Relaxed surfaces of NbGaRh4Mg4 (Cmmm)

Miller indices refer to the conventional cell with roughly a = 4.4 Å, b = 16.9 Å, c = 4.4 Å. A slab's termination, or an adsorbate's site, needn't be the most stable one. Unless it was free, the lattice is the bulk crystal's, which may come from another functional.

A (010) slab (1 Ga, 4 Mg, 1 Nb and 4 Rh atoms), relaxed in RPBE:
10
Lattice="4.3595 0 0 0 4.3815 0 0 0 21.2883" pbc="T T F"
Mg 0 0 7.42
Mg 2.18 2.191 7.465
Rh 2.18 0 9.077
Rh 0 2.191 9.079
Nb 0 0 10.644
Ga 2.18 2.191 10.644
Rh 2.18 0 12.211
Rh 0 2.191 12.209
Mg 2.18 2.191 13.823
Mg 0 0 13.868

A (010) slab with CO added as an adsorbate (1 C, 2 Ga, 8 Mg, 2 Nb, 1 O and 8 Rh atoms), relaxed in RPBE with the first 12 atoms held:
22
Lattice="4.3595 4.3815 0 -4.3595 4.3815 0 0 0 21.2883" pbc="T T F"
Mg 0 0 6.17
Mg -2.18 2.191 6.215
Mg 2.18 2.191 6.215
Mg 0 4.381 6.17
Rh 0 2.191 7.829
Rh -2.18 4.381 7.827
Rh 2.18 4.381 7.827
Rh 0 6.572 7.829
Nb 0 0 9.394
Ga -2.18 2.191 9.394
Ga 2.18 2.191 9.394
Nb 0 4.381 9.394
Rh -0.012 2.19 10.96
Rh -2.179 4.37 10.962
Rh 2.18 4.393 10.962
Rh 0.012 6.572 10.96
Mg 2.18 2.19 12.538
Mg -2.181 2.192 12.62
Mg -4.359 4.381 12.604
Mg 0 4.382 12.604
C 2.18 6.553 14.867
O 2.181 6.542 16.024

A (010) slab with CO added as an adsorbate (1 C, 2 Ga, 8 Mg, 2 Nb, 1 O and 8 Rh atoms), relaxed in RPBE with the first 12 atoms held:
22
Lattice="4.3595 4.3815 0 -4.3595 4.3815 0 0 0 21.2883" pbc="T T F"
Mg 0 0 6.17
Mg -2.18 2.191 6.215
Mg 2.18 2.191 6.215
Mg 0 4.381 6.17
Rh 0 2.191 7.829
Rh -2.18 4.381 7.827
Rh 2.18 4.381 7.827
Rh 0 6.572 7.829
Nb 0 0 9.394
Ga -2.18 2.191 9.394
Ga 2.18 2.191 9.394
Nb 0 4.381 9.394
Rh 2.181 4.388 10.881
Rh 0.025 2.22 11.018
Rh -2.179 4.392 10.964
Rh -0.013 6.565 10.988
Mg 4.296 4.35 12.637
Mg -2.138 6.612 12.624
Mg 2.134 6.55 12.601
Mg 0.052 4.432 12.677
C -0.102 2.144 13.156
O 0.707 2.849 13.953
